Relaxed surfaces of NAs7In8S32 (P-4)

Miller indices refer to the conventional cell with roughly a = 11.4 Å, c = 9.2 Å. A slab's termination, or an adsorbate's site, needn't be the most stable one. Unless it was free, the lattice is the bulk crystal's, which may come from another functional.

A (211) slab (21 As, 24 In, 3 N and 96 S atoms), relaxed in r2SCAN+rVV10 with the first 56 atoms held:
144
Lattice="14.6108 0 0 3.209 18.2581 0 0 0 27.7976" pbc="T T F"
S 1.396 6.794 11.624
S 13.43 15.756 11.564
S 4.849 6.56 11.72
As 8.265 4.305 11.786
In 11.914 4.393 11.82
In 6.24 13.54 11.832
As 2.53 13.58 11.776
S 6.974 15.92 11.886
S 8.695 6.433 11.954
S 12.489 6.811 12.002
S 2.856 15.721 11.958
S 6.409 3.643 12.701
S 15.291 12.895 12.702
S 9.907 3.255 12.761
S 4.16 12.589 12.825
As 13.364 1.217 12.93
As 7.664 10.345 12.93
In 11.33 10.323 12.934
S 11.903 12.74 13.027
In 2.423 1.346 13.086
S 13.762 3.347 13.113
S 8.049 12.472 13.159
S 3.109 3.751 13.35
S 5.82 9.642 13.841
S 11.543 0.475 13.86
S 9.292 9.302 13.923
In 10.816 16.318 13.882
S 0.386 0.228 13.972
As 7.129 16.321 14.022
S 8.101 0.488 14.098
In 1.842 6.978 14.064
As 12.732 7.174 14.135
S 2.374 9.416 14.123
S 4.274 0.191 14.28
S 13.095 9.31 14.371
S 5.311 15.547 14.939
S 8.806 15.323 14.977
In 6.664 4.045 15.142
S 14.364 6.107 15.094
S 10.919 6.485 15.115
In 15.783 13.125 15.133
N 3.209 3.998 15.157
As 12.119 13.127 15.156
S 7.423 6.411 15.255
S 12.541 15.253 15.323
S 16.405 15.528 15.25
S 3.584 5.767 15.415
S 1.622 3.412 15.845
S 4.521 3.062 16.017
S 10.305 12.358 16.077
As 8.231 0.886 16.23
As 2.564 9.869 16.24
S 13.759 12.124 16.174
In 11.94 0.846 16.286
In 6.213 9.957 16.274
S 2.994 11.997 16.408
S 9.926 6.278 6.696
As 8.045 7.514 6.815
As 17.102 16.663 7.05
S 12.306 10.324 7.432
S 0.198 0.329 7.621
S 3.728 1.28 7.723
S 10.545 18.025 7.756
S 4.004 15.295 7.914
In 11.098 8.062 7.972
S 11.852 16.492 8.031
S 8.844 9.166 8.058
As 12.766 4.842 8.15
As 7.241 13.952 8.174
S 15.173 16.357 8.212
S 6.546 6.598 8.257
In 5.478 17.32 8.327
S 2.82 7.138 8.638
S 7.601 16.099 8.803
S 13.079 6.921 8.962
S 14.526 3.723 9.136
In 10.813 14.558 9.185
S 8.995 13.017 9.287
S 11.266 3.928 9.504
In 1.85 5.013 9.492
As 12.45 10.957 9.469
S 5.688 13.051 9.509
S 7.9 3.696 9.699
S 16.747 13.018 9.703
S 12.899 13.075 9.692
In 7.426 1.23 9.779
As 3.752 1.737 9.797
S 3.887 3.86 10.347
In 6.947 7.481 10.485
S 10.692 10.205 10.525
S 1.918 0.896 10.649
S 13.957 9.708 10.579
In 16.01 10.887 10.644
In 15.642 16.719 10.559
As 3.248 7.618 10.719
S 13.13 0.834 10.804
S 7.437 9.914 10.8
S 5.298 0.783 10.99
S 3.567 9.753 10.975
S 9.433 0.306 11.055
N 12.275 16.923 11.176
S 10.639 16.383 11.354
S 13.267 3.061 16.294
S 6.981 12.272 16.407
S 6.277 0.141 16.839
S 8.404 3.073 16.998
S 4.202 8.771 17.136
S 13.073 18.149 17.272
As 7.158 6.684 17.421
S 15.466 9.119 17.361
In 5.618 15.826 17.427
As 16.377 15.837 17.489
S 16.939 17.984 17.546
In 11.195 6.042 17.632
S 6.25 18.201 17.751
S 7.683 8.74 17.869
S 12.018 9.677 17.871
In 2.371 3.67 18.231
S 13.709 5.99 18.215
As 13.329 3.851 18.355
S 8.742 5.565 18.398
S 3.569 14.854 18.358
In 10.492 11.825 18.462
As 6.823 12.603 18.584
S 7.455 14.702 18.713
In 14.259 10.876 18.756
S 8.004 2.562 18.942
S 5.535 5.508 18.862
S 3.574 5.858 18.881
In 5.942 1.155 19.041
S 11.293 3.736 19.036
S 14.114 14.322 19.242
N 12.116 8.772 19.338
S 15.566 12.89 19.351
S 5.071 11.961 19.469
S 14.929 3.016 19.57
S 8.428 11.454 19.647
S 10.872 7.704 19.651
S 3.836 2.361 19.843
As 3.084 0.163 19.997
S 13.508 8.826 20.257
S 12.162 12.029 20.306
S 8.35 17.728 20.612
S 12.798 13.915 20.774

A (110) slab (14 As, 16 In, 2 N and 64 S atoms), relaxed in r2SCAN+rVV10 with the first 43 atoms held:
96
Lattice="9.1266 0 0 0 16.1357 0 0 0 29.1974" pbc="T T F"
S 5.806 1.843 11.401
As 4.616 0.029 11.524
As 0.001 4.034 11.453
As -0.001 12.102 11.453
S 1.14 2.189 11.618
S 1.113 10.241 11.618
S 5.806 14.349 11.713
S 3.505 8.208 13.248
S 3.414 0.232 13.322
S 8.013 4.198 13.314
S 7.987 12.266 13.299
In 2.302 6.038 13.482
In 6.825 10.073 13.457
In 2.137 14.245 13.538
In 6.99 1.949 13.596
S 3.32 12.049 13.644
S 3.321 3.775 13.7
S 7.958 7.872 13.665
S 8.157 15.886 13.96
S 0.97 1.528 15.238
S 5.621 5.829 15.347
S 1.168 9.89 15.292
S 5.713 13.971 15.255
N 0 0 15.487
As 4.511 3.964 15.516
As 0 8.068 15.487
As 4.511 12.172 15.458
S 5.621 10.307 15.628
S 5.713 2.165 15.719
S 1.168 6.245 15.683
S 0.97 14.608 15.737
S 8.157 0.249 17.015
S 3.32 4.086 17.33
S 7.958 8.264 17.31
S 3.321 12.361 17.274
In 2.137 1.891 17.436
In 6.99 14.187 17.378
In 6.825 6.062 17.517
In 2.302 10.098 17.493
S 7.987 3.87 17.676
S 3.505 7.927 17.726
S 8.013 11.937 17.661
S 3.414 15.904 17.652
S 0.554 14.173 6.842
S 5.156 2.066 6.929
S 5.73 9.745 6.929
S 5.977 5.626 7.141
As 4.486 11.85 7.106
S 5.75 13.677 7.145
S 0.595 9.935 7.212
S 1.313 1.566 7.28
N 8.557 8.686 7.534
As 4.968 3.892 7.776
As 0.223 15.927 7.774
S 6.968 9.128 8.374
S 0.161 7.513 8.617
S 3.635 11.973 9.128
S 7.872 0.167 9.229
S 3.505 4.314 9.277
In 7.176 6.441 9.298
In 2.015 10.051 9.265
In 6.638 14.013 9.391
In 2.401 2.077 9.502
S 3.437 7.946 9.542
S 7.973 3.978 9.622
S 8.042 11.99 9.586
S 3.565 16.033 9.62
S 1.202 5.837 11.253
As 4.583 8.16 11.349
S 5.605 10.076 11.318
S 1.139 13.956 11.286
S 5.902 6.414 11.427
S 1.287 5.875 19.108
S 6.535 1.217 19.247
S 0.704 14.366 19.249
As 4.69 16.107 19.444
As 0.075 4.1 19.459
S 5.801 9.835 19.496
As 9.078 12.332 19.505
As 4.575 8.027 19.64
S 1.132 2.197 19.675
S 5.699 6.168 19.741
S 5.774 14.113 19.659
S 1.24 10.532 19.752
In 7.837 15.597 20.53
In 7.908 9.649 20.811
S 3.666 0.575 21.189
S 7.935 12.145 21.329
In 1.308 6.79 21.43
S 3.359 8.272 21.433
S 8.28 4.312 21.517
S 3.251 12.782 21.618
In 1.965 14.664 21.705
S 8.546 8.018 22.373
S 0.891 4.584 22.546
S 9.091 15.841 22.535

A (201) slab (21 As, 24 In, 3 N and 96 S atoms), relaxed in r2SCAN+rVV10 with the first 56 atoms held:
144
Lattice="11.4096 0 0 0 21.5258 0 0 0 28.8944" pbc="T T F"
S 10.153 15.821 11.735
S 4.278 5.096 12.049
S 7.189 10.374 12.008
S 1.405 10.578 12.03
S 1.367 21.221 12.046
S 9.978 5.024 12.062
S 4.284 15.815 12.067
S 7.217 21.243 12.187
S 7.477 17.549 13.407
S 1.695 17.648 13.423
S 4.506 1.506 13.488
S 1.586 6.729 13.497
S 4.554 12.22 13.463
S 10.221 12.241 13.483
S 7.387 6.901 13.571
S 10.506 1.535 13.713
In 0.041 15.851 13.89
In 11.369 4.943 14.122
In 5.688 5.155 14.094
In 2.851 10.512 14.058
In 8.558 10.493 14.087
In 5.722 15.919 14.093
In 2.715 21.427 14.125
In 8.694 21.383 14.194
S 7.126 3.288 14.888
S 4.221 8.59 14.861
S 1.432 14.034 14.865
S 7.132 14.055 14.936
S 10.043 19.424 14.92
S 4.193 19.561 14.878
S 1.257 2.993 15.04
S 10.004 8.699 15.035
As 8.628 17.806 15.24
N 0 1.691 15.292
As 5.705 1.692 15.293
As 2.782 7.013 15.289
As 0 12.454 15.292
As 5.705 12.454 15.292
As 2.823 17.918 15.261
As 8.586 7.08 15.38
S 0.904 0.203 15.844
S 9.823 16.071 15.77
S 3.933 5.252 15.861
S 9.715 5.311 15.943
S 1.189 10.735 15.893
S 6.855 10.707 15.883
S 4.022 16.213 15.892
S 6.904 21.514 15.916
S 10.153 2.035 16.573
S 7.189 18.113 16.845
S 4.284 2.028 16.904
S 1.367 7.434 16.883
S 4.278 12.835 16.887
S 9.978 12.763 16.899
S 1.405 18.317 16.867
S 7.217 7.456 17.025
S 4.504 7.303 7.105
S 10.776 15.747 7.213
S 10.361 17.757 7.165
S 8.72 1.407 7.508
S 9.085 14.734 7.692
S 7.341 10.066 8.545
S 7.659 21.464 8.517
S 1.352 20.624 8.642
S 4.335 4.64 8.676
S 10.369 4.702 8.667
S 1.661 10.025 8.688
S 4.562 15.439 8.699
In 5.621 8.231 8.88
In 11.379 18.626 9.217
In 8.802 2.932 9.423
In 5.938 19.461 9.802
S 4.251 0.627 9.988
In 9.019 14.026 10.044
S 7.111 6.541 10.147
S 10.058 11.702 10.136
S 4.225 12.09 10.071
In 2.976 14.267 10.141
In 3.363 2.934 10.203
S 1.597 6.413 10.179
In 0.425 8.578 10.23
S 7.265 17.128 10.244
As 8.529 10.182 10.333
As 5.722 4.946 10.351
As 2.955 10.388 10.408
As 2.654 20.679 10.383
As 0.087 4.872 10.506
N -0.001 15.574 10.532
As 5.86 15.586 10.466
S 1.248 16.834 10.457
As 8.696 21.106 10.558
S 3.58 18.765 10.75
S 10.076 1.234 10.815
S 6.799 3.118 10.883
S 9.557 8.284 10.869
S 0.71 13.982 10.856
S 4.174 8.732 10.999
S 9.683 19.21 10.991
S 1.111 3.033 11.146
S 6.794 13.699 11.072
S 4.854 19.807 17.99
S 1.728 3.933 18.135
S 1.475 14.415 18.166
S 7.669 3.307 18.409
S 10.416 9.175 18.448
S 4.652 9.346 18.538
S 7.479 14.58 18.598
S 9.638 20.55 18.732
In 11.285 2.382 18.777
In 2.999 7.608 18.782
In 3.02 18.296 18.796
In 8.468 18.352 18.948
In 5.678 2.021 18.988
In 11.315 12.591 18.957
In 5.718 12.788 18.955
In 8.636 7.499 19.102
S 4.492 5.672 19.313
S 10.076 16.292 19.331
S 1.366 0.363 19.36
S 4.216 16.204 19.487
As 0.209 20.128 19.471
S 9.951 5.458 19.567
S 1.169 10.624 19.786
As 2.959 4.29 19.879
S 7.097 11.054 19.946
As 2.722 14.723 19.88
N 11.251 9.487 19.95
As 5.385 19.883 20.091
As 8.497 3.995 20.423
S 6.502 0.158 20.505
As 8.524 14.828 20.544
As 5.608 9.499 20.604
S 3.909 2.549 20.739
S 3.761 13.002 20.651
S 0.266 16.931 20.676
S 6.769 18.262 20.733
S 10.023 2.397 20.847
S 7.038 7.805 20.927
S 9.893 13.145 20.901
S 3.469 19.452 21.065
S 1.934 7.291 21.237
S 11.3 8.519 21.238
S 1.211 15.39 21.535
S 1.802 5.274 21.591
